Relaxed structures: Nb6InS8

The amount of Se in Nb6InS8 was varied, by putting it in place of one S atom (site 4 of 4) in cells of 30 and 15 atoms. In each cell the atoms and the lattice relaxed.

Nb6InS8 (P3), relaxed in HSEsol (our DFT code):
{"group": "P3", "cell": {"a": 9.562, "c": 3.32}, "sites": [["In", "1a", 0, 0, 0.0842], ["Nb", "3d", 0.1104, 0.486, 0.8542], ["Nb", "3d", 0.4859, 0.3756, 0.3526], ["S", "1b", "1/3", "2/3", 0.3541], ["S", "1c", "2/3", "1/3", 0.8527], ["S", "3d", 0.0592, 0.7141, 0.8516], ["S", "3d", 0.3452, 0.0592, 0.3552]]}

Se substituting for S (site 4 of 4) in Nb6InS8 (P3), 6.25% Se, relaxed in PBEsol (our DFT code):
30
Lattice="0.0018 -0.0011 6.6872 9.5463 -0.0217 0.0026 -4.7919 8.314 -0.0026" pbc="T T T"
In 4.666 8.257 0.105
Se 2.854 0.441 1.205
Nb 5.438 0.928 1.193
S 7.622 2.36 1.199
Nb 2.864 3.143 1.189
Nb 6.008 4.244 1.192
S -0.007 5.546 1.195
S 3.691 5.475 1.2
S 4.767 2.752 2.856
S 1.098 2.88 2.861
Nb -1.237 4.035 2.869
Nb 1.915 5.222 2.872
S -2.859 5.911 2.873
Nb -0.673 7.339 2.919
S 1.756 7.831 2.856
In 4.745 8.28 3.468
S 3.01 0.477 4.545
Nb 5.447 0.933 4.535
S 7.637 2.35 4.544
Nb 2.872 3.104 4.537
Nb 6.013 4.226 4.536
S 3.699 5.444 4.543
S 0.009 5.52 4.539
S 4.769 2.751 6.215
S 1.097 2.877 6.203
Nb -1.236 4.035 6.207
Nb 1.915 5.219 6.205
S -2.858 5.912 6.188
Nb -0.677 7.339 6.16
S 1.751 7.828 6.199

Se substituting for S (site 4 of 4) in Nb6InS8 (P3), 6.25% Se, relaxed in r2SCAN (our DFT code):
30
Lattice="0.0012 -0.0006 6.7461 9.7111 -0.0217 0.0017 -4.8743 8.4601 -0.0016" pbc="T T T"
In 4.749 8.401 0.116
Se 2.93 0.46 1.211
Nb 5.521 0.91 1.203
S 7.743 2.413 1.208
Nb 2.889 3.22 1.2
Nb 6.151 4.324 1.202
S 3.752 5.548 1.208
S -0.005 5.642 1.205
S 4.85 2.803 2.882
S 1.116 2.947 2.887
Nb -1.294 4.102 2.893
Nb 1.969 5.282 2.896
S -2.893 6.006 2.898
Nb -0.671 7.506 2.943
S 1.773 7.962 2.883
In 4.797 8.422 3.506
S 3.081 0.491 4.582
Nb 5.529 0.916 4.574
S 7.754 2.405 4.581
Nb 2.897 3.189 4.576
Nb 6.153 4.309 4.576
S 3.758 5.523 4.581
S 0.009 5.622 4.577
S -2.892 6.006 6.245
Nb -0.673 7.506 6.215
S 4.852 2.802 6.268
S 1.116 2.946 6.258
Nb -1.293 4.102 6.262
Nb 1.969 5.28 6.26
S 1.77 7.961 6.257

Se substituting for S (site 4 of 4) in Nb6InS8 (P3), 6.25% Se, relaxed in HSE06 (our DFT code):
30
Lattice="0.0015 -0.0007 6.6948 9.6623 -0.021 0.0022 -4.8494 8.4159 -0.0019" pbc="T T T"
In 4.73 8.361 0.1
Se 2.916 0.463 1.205
Nb 5.489 0.903 1.195
S 7.696 2.4 1.201
Nb 2.874 3.206 1.191
Nb 6.123 4.301 1.194
S 3.736 5.514 1.201
S -0.006 5.612 1.197
S 4.826 2.789 2.861
S 1.109 2.939 2.866
Nb -1.29 4.079 2.873
Nb 1.961 5.253 2.877
S -2.871 5.973 2.877
Nb -0.668 7.469 2.923
S 1.757 7.915 2.861
In 4.796 8.38 3.461
Nb 5.497 0.909 4.54
S 7.708 2.392 4.549
Nb 2.883 3.176 4.542
Nb 6.125 4.286 4.542
S 3.743 5.489 4.548
S 0.009 5.591 4.544
S 3.066 0.495 4.55
S 4.828 2.788 6.221
S 1.108 2.937 6.211
Nb -1.289 4.08 6.215
Nb 1.961 5.251 6.213
S -2.87 5.974 6.197
Nb -0.671 7.469 6.168
S 1.754 7.914 6.209

Se substituting for S (site 4 of 4) in Nb6InS8 (P3), 6.25% Se, relaxed in HSEsol (our DFT code):
30
Lattice="0.0016 -0.0008 6.65 9.563 -0.0202 0.0022 -4.799 8.3272 -0.0021" pbc="T T T"
In 4.68 8.275 0.112
Se 2.874 0.457 1.196
Nb 5.439 0.903 1.185
S 7.623 2.365 1.192
Nb 2.85 3.165 1.182
Nb 6.049 4.257 1.185
S 3.703 5.468 1.192
S -0.006 5.553 1.188
S 4.777 2.759 2.841
S 1.093 2.897 2.845
S 1.752 7.832 2.841
Nb -1.267 4.037 2.853
Nb 1.936 5.207 2.857
S -2.848 5.921 2.856
Nb -0.665 7.381 2.9
In 4.748 8.293 3.454
S 3.024 0.49 4.519
Nb 5.447 0.909 4.509
S 7.636 2.357 4.518
Nb 2.859 3.132 4.511
Nb 6.051 4.241 4.511
S 3.711 5.442 4.517
S 0.009 5.532 4.513
Nb -0.668 7.381 6.128
S 4.778 2.758 6.179
S 1.092 2.895 6.168
Nb -1.266 4.037 6.172
Nb 1.936 5.205 6.17
S -2.848 5.922 6.154
S 1.749 7.83 6.166

Se substituting for S (site 4 of 4) in Nb6InS8 (P3), 12.5% Se, relaxed in PBEsol (our DFT code):
15
Lattice="0.0007 -0.0004 3.3484 9.5454 -0.0441 0.0021 -4.8109 8.3611 -0.002" pbc="T T T"
Se 2.851 0.443 1.229
Nb 5.434 0.923 1.222
S 7.621 2.349 1.225
Nb 2.868 3.166 1.222
Nb 6.006 4.227 1.222
S 3.702 5.495 1.225
S -0.001 5.554 1.223
S 4.758 2.75 2.896
S 1.103 2.92 2.895
Nb -1.239 4.049 2.896
Nb 1.915 5.26 2.897
S -2.861 5.922 2.893
Nb -0.684 7.35 2.898
S 1.733 7.875 2.892
In 4.676 8.248 3.08

Se substituting for S (site 4 of 4) in Nb6InS8 (P3), 12.5% Se, relaxed in r2SCAN (our DFT code):
15
Lattice="0.0007 -0.0003 3.3777 9.7128 -0.0417 0.0019 -4.8925 8.509 -0.0016" pbc="T T T"
Se 2.931 0.461 1.232
Nb 5.521 0.905 1.226
S 7.745 2.406 1.229
Nb 2.893 3.245 1.225
Nb 6.152 4.313 1.227
S 3.762 5.57 1.229
S 0.002 5.656 1.227
S 4.845 2.804 2.915
S 1.12 2.987 2.914
Nb -1.296 4.117 2.916
Nb 1.972 5.319 2.916
S -2.893 6.019 2.913
Nb -0.678 7.522 2.918
S 1.757 8.008 2.911
In 4.734 8.404 3.2

Se substituting for S (site 4 of 4) in Nb6InS8 (P3), 12.5% Se, relaxed in r2SCAN-L (VASP) (doubtful):
15
Lattice="0.0008 -0.0003 3.3785 9.7214 -0.0431 0.0021 -4.898 8.5161 -0.0018" pbc="T T T"
Se 2.922 0.462 1.237
Nb 5.524 0.903 1.231
S 7.752 2.394 1.234
Nb 2.896 3.249 1.23
Nb 6.157 4.313 1.231
S 3.773 5.58 1.233
S 0.001 5.658 1.231
S 4.848 2.804 2.92
S 1.115 2.985 2.919
Nb -1.298 4.117 2.92
Nb 1.975 5.323 2.921
S -2.896 6.028 2.918
Nb -0.682 7.525 2.922
S 1.761 8.007 2.916
In 4.744 8.434 3.141

Se substituting for S (site 4 of 4) in Nb6InS8 (P3), 12.5% Se, relaxed in HSE06 (our DFT code):
15
Lattice="0.0008 -0.0003 3.3532 9.663 -0.0404 0.0022 -4.8665 8.4601 -0.0019" pbc="T T T"
Se 2.914 0.463 1.227
Nb 5.486 0.899 1.22
S 7.7 2.389 1.224
Nb 2.879 3.231 1.22
Nb 6.124 4.288 1.221
S 3.747 5.536 1.223
S 0.002 5.623 1.221
S 4.82 2.789 2.897
S 1.114 2.976 2.896
Nb -1.291 4.092 2.897
Nb 1.964 5.289 2.898
S -2.871 5.983 2.894
Nb -0.677 7.48 2.899
S 1.739 7.958 2.893
In 4.726 8.36 3.134

Se substituting for S (site 4 of 4) in Nb6InS8 (P3), 12.5% Se, relaxed in HSEsol (our DFT code):
15
Lattice="0.0007 -0.0004 3.3303 9.563 -0.0391 0.0021 -4.8154 8.3698 -0.0019" pbc="T T T"
Se 2.872 0.458 1.219
Nb 5.435 0.9 1.212
S 7.626 2.354 1.216
Nb 2.856 3.188 1.211
Nb 6.05 4.243 1.212
S 3.715 5.488 1.215
S 0.002 5.562 1.213
S 4.771 2.758 2.877
S 1.098 2.934 2.876
Nb -1.267 4.048 2.878
Nb 1.939 5.242 2.878
S -2.849 5.929 2.874
Nb -0.673 7.391 2.879
S 1.734 7.873 2.873
In 4.679 8.273 3.111
